Relaxed surfaces of Pd3P (Pnma)

Miller indices refer to the conventional cell with roughly a = 6.0 Å, b = 7.4 Å, c = 5.2 Å. A slab's termination, or an adsorbate's site, needn't be the most stable one. Unless it was free, the lattice is the bulk crystal's, which may come from another functional.

A (110) slab (8 P and 24 Pd atoms), relaxed in r2SCAN:
32
Lattice="5.2101 0 0 0 9.5911 0 0 0 22.6319" pbc="T T F"
P 2.811 1.976 7.331
Pd 4.414 0.316 7.351
Pd 3.338 4.195 7.867
Pd 3.319 7.172 7.879
Pd 0.71 2.644 7.983
Pd 0.792 5.641 7.991
P 0.265 7.836 8.064
Pd 1.772 0.03 8.434
Pd 3.528 1.982 9.567
P 4.923 3.994 9.554
Pd 4.575 8.959 10.011
Pd 4.262 6.092 10.225
Pd 1.673 7.372 10.162
Pd 1.865 4.399 10.255
P 2.461 9.508 10.663
Pd 0.918 1.794 10.827
Pd 4.292 3.806 11.805
P 2.749 5.682 11.969
Pd 3.345 1.2 12.377
Pd 0.948 9.099 12.407
Pd 3.537 7.818 12.47
Pd 0.635 6.231 12.621
P 0.287 1.606 13.078
Pd 1.682 3.617 13.065
Pd 3.438 5.569 14.198
Pd 4.5 2.956 14.649
P 4.945 7.354 14.568
Pd 4.418 9.55 14.641
Pd 1.872 1.405 14.764
Pd 1.891 8.019 14.752
P 2.399 3.624 15.301
Pd 0.796 5.284 15.281

A (110) slab with O added as an adsorbate (1 O, 8 P and 24 Pd atoms), relaxed in r2SCAN with the first 18 atoms held:
33
Lattice="5.2101 0 0 0 9.5911 0 0 0 22.6319" pbc="T T F"
Pd 4.414 0.316 6.101
P 2.811 1.976 6.081
Pd 3.338 4.195 6.617
Pd 3.319 7.172 6.629
Pd 0.71 2.644 6.733
Pd 0.792 5.641 6.741
P 0.265 7.836 6.814
Pd 1.772 0.03 7.184
Pd 3.528 1.982 8.317
P 4.923 3.994 8.304
Pd 4.575 8.959 8.761
Pd 1.673 7.372 8.912
Pd 1.865 4.399 9.005
Pd 4.262 6.092 8.975
P 2.461 9.508 9.413
Pd 0.918 1.794 9.577
Pd 4.292 3.806 10.555
P 2.749 5.682 10.719
Pd 3.371 1.192 11.115
Pd 0.94 9.099 11.132
Pd 3.526 7.822 11.228
Pd 0.623 6.251 11.353
P 0.314 1.614 11.825
Pd 1.626 3.645 11.926
Pd 3.333 5.575 12.977
P 4.936 7.354 13.266
Pd 4.536 2.971 13.41
Pd 4.474 9.563 13.39
Pd 1.947 1.37 13.496
Pd 1.894 8.089 13.492
P 2.49 3.578 14.078
Pd 0.653 5.531 14.168
O 1.728 3.964 15.336

A (110) slab with O added as an adsorbate (1 O, 8 P and 24 Pd atoms), relaxed in r2SCAN with the first 18 atoms held:
33
Lattice="5.2101 0 0 0 9.5911 0 0 0 22.6319" pbc="T T F"
Pd 4.414 0.316 6.101
P 2.811 1.976 6.081
Pd 3.338 4.195 6.617
Pd 3.319 7.172 6.629
Pd 0.71 2.644 6.733
Pd 0.792 5.641 6.741
P 0.265 7.836 6.814
Pd 1.772 0.03 7.184
Pd 3.528 1.982 8.317
P 4.923 3.994 8.304
Pd 4.575 8.959 8.761
Pd 1.673 7.372 8.912
Pd 1.865 4.399 9.005
Pd 4.262 6.092 8.975
P 2.461 9.508 9.413
Pd 0.918 1.794 9.577
Pd 4.292 3.806 10.555
P 2.749 5.682 10.719
Pd 3.335 1.222 11.078
Pd 0.982 9.039 11.137
Pd 3.579 7.787 11.338
Pd 0.662 6.196 11.35
P 0.279 1.533 11.841
Pd 1.686 3.58 11.799
Pd 3.509 5.448 12.903
Pd 4.495 0.073 13.329
Pd 4.565 2.95 13.405
Pd 1.92 1.36 13.491
Pd 1.627 7.943 13.598
P 4.708 7.286 13.667
P 2.435 3.554 14.027
Pd 0.835 5.239 13.983
O 3.726 7.943 14.685

A (110) slab with O added as an adsorbate (1 O, 8 P and 24 Pd atoms), relaxed in r2SCAN with the first 18 atoms held:
33
Lattice="5.2101 0 0 0 9.5911 0 0 0 22.6319" pbc="T T F"
Pd 4.414 0.316 6.101
P 2.811 1.976 6.081
Pd 3.338 4.195 6.617
Pd 3.319 7.172 6.629
Pd 0.71 2.644 6.733
Pd 0.792 5.641 6.741
P 0.265 7.836 6.814
Pd 1.772 0.03 7.184
Pd 3.528 1.982 8.317
P 4.923 3.994 8.304
Pd 4.575 8.959 8.761
Pd 1.673 7.372 8.912
Pd 1.865 4.399 9.005
Pd 4.262 6.092 8.975
P 2.461 9.508 9.413
Pd 0.918 1.794 9.577
Pd 4.292 3.806 10.555
P 2.749 5.682 10.719
Pd 3.328 1.205 11.126
Pd 3.511 7.826 11.202
Pd 0.917 9.149 11.165
Pd 0.622 6.264 11.348
P 0.256 1.695 11.799
Pd 1.733 3.598 11.849
Pd 3.391 5.578 12.987
P 4.873 7.366 13.3
Pd 4.456 2.855 13.449
Pd 4.348 9.548 13.378
Pd 1.766 1.409 13.527
Pd 1.834 7.985 13.473
Pd 0.752 5.241 13.969
P 2.313 3.659 14.211
O 3.139 3.293 15.43

A (110) slab (8 P and 24 Pd atoms), relaxed in HSE06+D4 with the first 18 atoms held:
32
Lattice="5.2101 0 0 0 9.5911 0 0 0 22.6319" pbc="T T F"
Pd 4.414 0.316 6.101
P 2.811 1.976 6.081
Pd 3.338 4.195 6.617
Pd 3.319 7.172 6.629
Pd 0.71 2.644 6.733
Pd 0.792 5.641 6.741
P 0.265 7.836 6.814
Pd 1.772 0.03 7.184
Pd 3.528 1.982 8.317
P 4.923 3.994 8.304
Pd 4.575 8.959 8.761
Pd 1.673 7.372 8.912
Pd 1.865 4.399 9.005
Pd 4.262 6.092 8.975
P 2.461 9.508 9.413
Pd 0.918 1.794 9.577
Pd 4.292 3.806 10.555
P 2.749 5.682 10.719
Pd 3.357 1.189 11.089
Pd 0.943 9.11 11.134
Pd 3.526 7.808 11.182
Pd 0.644 6.232 11.316
P 0.276 1.605 11.773
Pd 1.681 3.629 11.753
Pd 3.487 5.556 12.887
P 4.974 7.359 13.189
Pd 4.428 9.527 13.344
Pd 1.867 1.414 13.435
Pd 4.524 2.925 13.356
Pd 1.896 7.976 13.463
P 2.424 3.616 13.908
Pd 0.846 5.272 13.984

A (110) slab with O added as an adsorbate (1 O, 8 P and 24 Pd atoms), relaxed in HSE06+D4 with the first 18 atoms held:
33
Lattice="5.2101 0 0 0 9.5911 0 0 0 22.6319" pbc="T T F"
Pd 4.414 0.316 6.101
P 2.811 1.976 6.081
Pd 3.338 4.195 6.617
Pd 3.319 7.172 6.629
Pd 0.71 2.644 6.733
Pd 0.792 5.641 6.741
P 0.265 7.836 6.814
Pd 1.772 0.03 7.184
Pd 3.528 1.982 8.317
P 4.923 3.994 8.304
Pd 4.575 8.959 8.761
Pd 1.673 7.372 8.912
Pd 1.865 4.399 9.005
Pd 4.262 6.092 8.975
P 2.461 9.508 9.413
Pd 0.918 1.794 9.577
Pd 4.292 3.806 10.555
P 2.749 5.682 10.719
Pd 3.389 1.174 11.08
Pd 0.947 9.091 11.1
Pd 3.525 7.804 11.176
Pd 0.628 6.231 11.298
P 0.318 1.584 11.777
Pd 1.636 3.637 11.848
Pd 3.365 5.568 12.914
P 4.981 7.332 13.169
Pd 4.546 2.942 13.348
Pd 4.497 9.523 13.33
Pd 1.949 1.359 13.413
Pd 1.903 8.057 13.441
P 2.498 3.573 13.941
Pd 0.675 5.525 14.112
O 1.721 3.896 15.196
